Relaxed structures from a DFT study of these cases:
- interstitial H in AuAl2 (Fm-3m)
- a neutral Al vacancy in AuAl2 (Fm-3m)
- H trapped at a vacancy of Al in AuAl2 (Fm-3m)
- a neutral Au vacancy in AuAl2 (Fm-3m)
- H trapped at a vacancy of Au in AuAl2 (Fm-3m)
- H migration by the interstitial mechanism in AuAl2 (Fm-3m)

They can include metastable forms, forms that only their symmetry keeps from distorting, and reference structures, such as a clean host or a free molecule. Many lattices were held, and may come from another functional. Learned potentials proposed many of the starting structures, and made any amorphous part.

A supercell (64 Al, 32 Au and 1 H atoms), relaxed in r2SCAN:
97
Lattice="0 -12.0103 0 -12.0103 0 0 0 0 -12.0103" pbc="T T T"
Al -7.489 -10.509 -10.51
Al -4.502 -10.51 -10.507
Al -1.525 -10.504 -10.494
Al -10.51 -7.488 -10.511
Al -7.488 -7.489 -10.491
Al -4.502 -7.505 -10.507
Al -1.507 -7.502 -10.51
Al -10.51 -4.502 -10.507
Al -7.505 -4.501 -10.508
Al -4.5 -4.499 -10.511
Al -1.502 -4.502 -10.51
Al -10.503 -1.529 -10.492
Al -7.503 -1.506 -10.509
Al -4.502 -1.502 -10.51
Al -1.507 -1.507 -10.493
Al -10.409 -10.405 -10.326
Au -6.003 -9.009 -9.005
Au -0.016 -8.999 -8.999
Au -9.009 -6.003 -9.006
Au -3.003 -6.002 -9.008
Au -6.003 -3.003 -9.008
Au -0.003 -3.006 -9.002
Au -9 -0.014 -8.998
Au -3.005 -0.002 -9.004
Al -10.514 -10.514 -7.468
Al -7.501 -10.509 -7.503
Al -4.503 -10.509 -7.504
Al -1.509 -10.509 -7.502
Al -10.509 -7.501 -7.504
Al -7.506 -7.506 -7.507
Al -4.504 -7.505 -7.508
Al -1.507 -7.501 -7.502
Al -10.509 -4.503 -7.504
Al -7.505 -4.504 -7.508
Al -4.506 -4.506 -7.508
Al -1.504 -4.505 -7.505
Al -10.509 -1.509 -7.501
Al -7.502 -1.506 -7.501
Al -4.504 -1.503 -7.506
Al -1.507 -1.507 -7.503
Au -9.004 -9.004 -6.005
Au -3.005 -9.007 -6.005
Au -6.006 -6.005 -6.005
Au -0.001 -6.002 -6.005
Au -9.007 -3.006 -6.005
Au -3.008 -3.007 -6.006
Au -6.002 0 -6.005
Au -0.01 -0.009 -6.006
Al -10.514 -10.514 -4.543
Al -7.501 -10.509 -4.507
Al -4.503 -10.509 -4.506
Al -1.509 -10.51 -4.509
Al -10.509 -7.501 -4.506
Al -7.506 -7.506 -4.503
Al -4.504 -7.505 -4.503
Al -1.507 -7.501 -4.509
Al -10.509 -4.504 -4.506
Al -7.505 -4.504 -4.502
Al -4.506 -4.505 -4.503
Al -1.504 -4.504 -4.506
Al -10.51 -1.509 -4.51
Al -7.502 -1.506 -4.509
Al -4.504 -1.503 -4.505
Al -1.507 -1.507 -4.508
Au -6.002 -9.009 -3.005
Au -0.016 -8.999 -3.012
Au -9.009 -6.003 -3.005
Au -3.003 -6.002 -3.003
Au -6.003 -3.003 -3.003
Au -0.003 -3.007 -3.009
Au -9 -0.014 -3.013
Au -3.005 -0.002 -3.007
Al -10.409 -10.406 -1.686
Al -7.489 -10.509 -1.501
Al -4.502 -10.51 -1.504
Al -1.525 -10.503 -1.516
Al -10.51 -7.488 -1.5
Al -7.488 -7.489 -1.519
Al -4.502 -7.505 -1.503
Al -1.507 -7.502 -1.501
Al -10.51 -4.502 -1.504
Al -7.505 -4.501 -1.503
Al -4.5 -4.499 -1.5
Al -1.502 -4.502 -1.501
Al -10.503 -1.53 -1.52
Al -7.503 -1.506 -1.502
Al -4.502 -1.502 -1.501
Al -1.507 -1.508 -1.518
H -10.767 -10.842 0.001
Au -8.967 -8.966 0
Au -3.006 -9.005 0
Au -6 -6 0
Au -0.005 -6.002 0
Au -9.006 -3.006 0
Au -2.995 -2.994 0
Au -6.003 -0.005 0
Au -0.045 -0.048 -0.001

A supercell (64 Al, 32 Au and 1 H atoms), relaxed in r2SCAN:
97
Lattice="0 -12.0103 0 -12.0103 0 0 0 0 -12.0103" pbc="T T T"
H -8.102 -9.01 -10.561
Al -10.555 -10.541 -10.502
Al -4.485 -10.505 -10.51
Al -1.503 -10.512 -10.511
Al -10.554 -7.475 -10.502
Al -4.486 -7.512 -10.511
Al -1.503 -7.503 -10.512
Al -10.517 -4.497 -10.51
Al -7.511 -4.471 -10.515
Al -4.503 -4.504 -10.509
Al -1.507 -4.5 -10.509
Al -10.517 -1.509 -10.51
Al -7.512 -1.535 -10.516
Al -4.502 -1.502 -10.508
Al -1.506 -1.506 -10.509
Al -7.405 -10.667 -10.42
Al -7.407 -7.35 -10.422
Au -5.962 -9.008 -8.971
Au -0.002 -9.008 -9.007
Au -9.019 -5.996 -9.005
Au -3.003 -6.004 -9.008
Au -6.004 -3.003 -9.006
Au -0.005 -3.003 -9.007
Au -9.019 -0.009 -9.006
Au -3.002 -0.001 -9.008
Al -10.511 -10.51 -7.506
Al -7.505 -10.511 -7.492
Al -4.487 -10.526 -7.487
Al -1.498 -10.511 -7.505
Al -10.511 -7.505 -7.506
Al -7.505 -7.505 -7.492
Al -4.487 -7.49 -7.487
Al -1.499 -7.505 -7.505
Al -10.512 -4.499 -7.504
Al -7.508 -4.501 -7.502
Al -4.506 -4.504 -7.506
Al -1.502 -4.506 -7.506
Al -10.513 -1.506 -7.505
Al -7.508 -1.504 -7.503
Al -4.506 -1.501 -7.507
Al -1.501 -1.499 -7.505
Au -9.011 -9.008 -6.005
Au -2.997 -9.008 -6
Au -6.007 -6.002 -6.001
Au 0.001 -6.005 -6.004
Au -9.008 -3.002 -6.002
Au -3.004 -3.002 -6.008
Au -12.009 -0.001 -6.004
Au -6.007 -0.004 -6.001
Al -10.509 -10.508 -4.502
Al -7.508 -10.511 -4.501
Al -4.503 -10.51 -4.502
Al -1.496 -10.508 -4.5
Al -10.509 -7.508 -4.503
Al -7.508 -7.505 -4.502
Al -4.503 -7.506 -4.502
Al -1.496 -7.508 -4.5
Al -10.509 -4.504 -4.504
Al -7.509 -4.502 -4.501
Al -4.505 -4.503 -4.505
Al -1.504 -4.505 -4.508
Al -10.508 -1.5 -4.503
Al -7.508 -1.503 -4.5
Al -4.505 -1.502 -4.504
Al -1.504 -1.5 -4.508
Au -12.003 -9.008 -2.994
Au -6.005 -9.008 -3.007
Au -9.009 -6.005 -3.002
Au -3.002 -6.004 -3.004
Au -6.005 -3.004 -3.002
Au -0.005 -3.002 -3.01
Au -9.008 0 -3
Au -3.002 -0.001 -3.004
Al -10.518 -10.526 -1.505
Al -7.505 -10.513 -1.513
Al -4.5 -10.506 -1.51
Al -1.501 -10.509 -1.504
Al -10.518 -7.489 -1.505
Al -7.505 -7.502 -1.514
Al -4.5 -7.51 -1.51
Al -1.502 -7.506 -1.504
Al -10.515 -4.499 -1.508
Al -7.509 -4.503 -1.508
Al -4.501 -4.502 -1.507
Al -1.507 -4.498 -1.507
Al -10.515 -1.506 -1.508
Al -7.508 -1.504 -1.508
Al -4.501 -1.504 -1.507
Al -1.507 -1.507 -1.506
Au -9.067 -9.007 -0.034
Au -3 -9.008 -0.007
Au -5.997 -6.002 -0.016
Au -0.011 -5.992 -0.006
Au -9.016 -3.003 -0.01
Au -3.007 -3.003 -0.001
Au -5.996 -0.004 -0.015
Au -0.011 -0.013 -0.006

A supercell (63 Al, 32 Au and 1 H atoms), relaxed in r2SCAN:
96
Lattice="0 -12.0103 0 -12.0103 0 0 0 0 -12.0103" pbc="T T T"
Au -11.987 -12.002 -11.99
Au -3.009 -9.006 -12.009
Au -12.003 -6.02 -12.002
Au -8.992 -3.008 -12.002
Au -3.01 -3.025 -11.989
Al -10.491 -10.491 -10.488
Al -7.503 -10.509 -10.507
Al -4.516 -10.496 -10.495
Al -1.509 -10.516 -10.515
Al -10.502 -7.508 -10.505
Al -7.506 -7.505 -10.516
Al -4.503 -7.509 -10.507
Al -1.504 -7.511 -10.5
Al -10.491 -4.521 -10.495
Al -7.504 -4.51 -10.505
Al -4.521 -4.521 -10.488
Al -1.485 -4.502 -10.511
Al -10.51 -1.516 -10.511
Al -7.501 -1.497 -10.5
Al -4.496 -1.493 -10.515
Al -1.496 -1.506 -10.525
Au -3.008 -12.004 -9.007
Au -6.012 -9 -9.009
Au -0.001 -9.013 -9.014
Au -9.001 -6.011 -9.003
Au -3 -5.998 -9.014
Au -12.001 -3.011 -9.003
Au -5.999 -3.001 -9.014
Au -9.013 -0.002 -9.014
Al -10.509 -10.51 -7.503
Al -7.506 -10.507 -7.511
Al -4.511 -10.502 -7.512
Al -1.5 -10.503 -7.511
Al -10.51 -7.506 -7.505
Al -7.506 -7.506 -7.503
Al -4.505 -7.505 -7.512
Al -1.501 -7.506 -7.51
Al -10.505 -4.508 -7.508
Al -7.506 -4.502 -7.505
Al -4.502 -4.503 -7.503
Al -1.504 -4.508 -7.506
Al -10.504 -1.497 -7.506
Al -7.506 -1.501 -7.51
Al -4.509 -1.502 -7.511
Al -1.504 -1.498 -7.537
Au -6.004 -12.007 -6.01
Au -0.003 -12.005 -6.005
Au -9.005 -9.006 -6.009
Au -3.006 -9.009 -6.011
Au -6.006 -6.007 -6.009
Au -0.004 -5.998 -5.998
Au -9.014 -2.997 -5.999
Au -3.007 -2.998 -6.004
Al -1.459 -1.543 -4.562
Al -10.498 -10.5 -4.513
Al -7.498 -10.504 -4.51
Al -4.493 -10.519 -4.5
Al -1.496 -10.486 -4.52
Al -10.505 -7.509 -4.507
Al -7.504 -7.508 -4.503
Al -4.509 -7.514 -4.51
Al -1.504 -7.51 -4.511
Al -10.487 -4.525 -4.527
Al -7.503 -4.507 -4.508
Al -4.512 -4.514 -4.513
Al -1.516 -4.504 -4.497
Al -10.508 -1.486 -4.498
Al -7.503 -1.498 -4.511
Al -4.526 -1.505 -4.519
Au -8.996 -12.003 -3.011
Au -12.008 -9.002 -3.011
Au -5.993 -9.019 -3.005
Au -9.016 -5.996 -3
Au -3.009 -6.016 -3.011
Au -11.977 -3.035 -3.004
Au -6.01 -3.005 -3.01
Au -2.983 -0.019 -3.005
H -1.74 -1.262 -2.777
Al -10.518 -10.521 -1.52
Al -7.498 -10.504 -1.507
Al -4.481 -10.531 -1.521
Al -1.487 -10.505 -1.485
Al -10.501 -7.511 -1.505
Al -7.502 -7.51 -1.506
Al -4.508 -7.514 -1.507
Al -1.505 -7.507 -1.508
Al -10.508 -4.504 -1.477
Al -7.502 -4.511 -1.504
Al -4.491 -4.494 -1.52
Al -1.5 -4.506 -1.493
Al -10.506 -1.501 -1.492
Al -7.505 -1.497 -1.508
Al -4.506 -1.515 -1.486
Au -6.006 -12.004 0.001
Au -9.013 -9.019 -0.007
Au -5.992 -5.999 -0.007

A supercell (64 Al, 31 Au and 1 H atoms), relaxed in r2SCAN:
96
Lattice="0 -12.0103 0 -12.0103 0 0 0 0 -12.0103" pbc="T T T"
H -11.921 -0.038 -10.775
Al -1.45 -10.566 -10.556
Al -10.571 -10.576 -10.547
Al -7.495 -10.51 -10.505
Al -4.516 -10.507 -10.508
Al -10.51 -7.497 -10.508
Al -7.52 -7.52 -10.518
Al -4.497 -7.515 -10.518
Al -1.505 -7.496 -10.507
Al -10.511 -4.517 -10.507
Al -7.522 -4.49 -10.518
Al -4.496 -4.496 -10.517
Al -1.504 -4.518 -10.505
Al -7.494 -1.501 -10.506
Al -4.516 -1.504 -10.508
Al -10.568 -1.444 -10.532
Al -1.445 -1.449 -10.545
Au -6.006 -9.005 -9.008
Au -0.003 -9.032 -9.04
Au -9.006 -6.006 -9.009
Au -3.008 -6.007 -9.007
Au -6.006 -3.007 -9.008
Au -0.003 -2.99 -9.03
Au -9.019 0 -9.028
Au -2.98 0 -9.04
Al -10.51 -10.511 -7.509
Al -7.509 -10.515 -7.511
Al -4.496 -10.517 -7.517
Al -1.501 -10.511 -7.508
Al -10.518 -7.515 -7.517
Al -7.509 -7.508 -7.504
Al -4.503 -7.51 -7.502
Al -1.494 -7.516 -7.516
Al -10.515 -4.501 -7.513
Al -7.509 -4.504 -7.504
Al -4.503 -4.503 -7.502
Al -1.498 -4.501 -7.512
Al -10.509 -1.502 -7.508
Al -7.508 -1.496 -7.511
Al -4.496 -1.495 -7.516
Al -1.501 -1.501 -7.507
Au -9.012 -9.01 -6.006
Au -3 -9.012 -6.005
Au -6.006 -6.006 -6.005
Au -0.001 -6.007 -6.006
Au -9.01 -3.002 -6.006
Au -3.002 -3 -6.004
Au -6 0 -6.004
Au -0.001 -0.001 -6.007
Al -10.511 -10.509 -4.504
Al -7.51 -10.514 -4.499
Al -4.495 -10.516 -4.493
Al -1.501 -10.511 -4.501
Al -10.515 -7.512 -4.497
Al -7.509 -7.508 -4.504
Al -4.503 -7.509 -4.505
Al -1.497 -7.512 -4.498
Al -10.516 -4.5 -4.496
Al -7.508 -4.503 -4.503
Al -4.505 -4.502 -4.504
Al -1.496 -4.499 -4.497
Al -10.51 -1.502 -4.504
Al -7.51 -1.496 -4.498
Al -4.496 -1.495 -4.492
Al -1.501 -1.5 -4.501
Au -6.006 -9.007 -2.999
Au -0.002 -9.026 -2.985
Au -9.008 -6.005 -2.997
Au -3.004 -6.005 -3
Au -6.006 -3.003 -2.997
Au -0.001 -2.983 -2.985
Au -9.025 0 -2.99
Au -2.978 0 -2.977
Al -10.583 -10.583 -1.454
Al -7.505 -10.513 -1.51
Al -4.505 -10.511 -1.508
Al -10.513 -7.507 -1.507
Al -7.517 -7.518 -1.493
Al -4.5 -7.511 -1.496
Al -1.501 -7.505 -1.509
Al -10.514 -4.505 -1.508
Al -7.519 -4.492 -1.492
Al -4.499 -4.498 -1.494
Al -1.5 -4.506 -1.509
Al -7.506 -1.498 -1.509
Al -4.503 -1.5 -1.507
Al -10.586 -1.421 -1.452
Al -1.418 -10.587 -1.435
Al -1.421 -1.423 -1.434
Au -9.043 -9.046 -0.003
Au -2.977 -9.033 -0.005
Au -6.011 -6.005 0
Au -0.001 -6.006 -0.002
Au -9.047 -2.963 -0.003
Au -2.973 -2.977 -0.003
Au -6.006 -0.001 -0.003
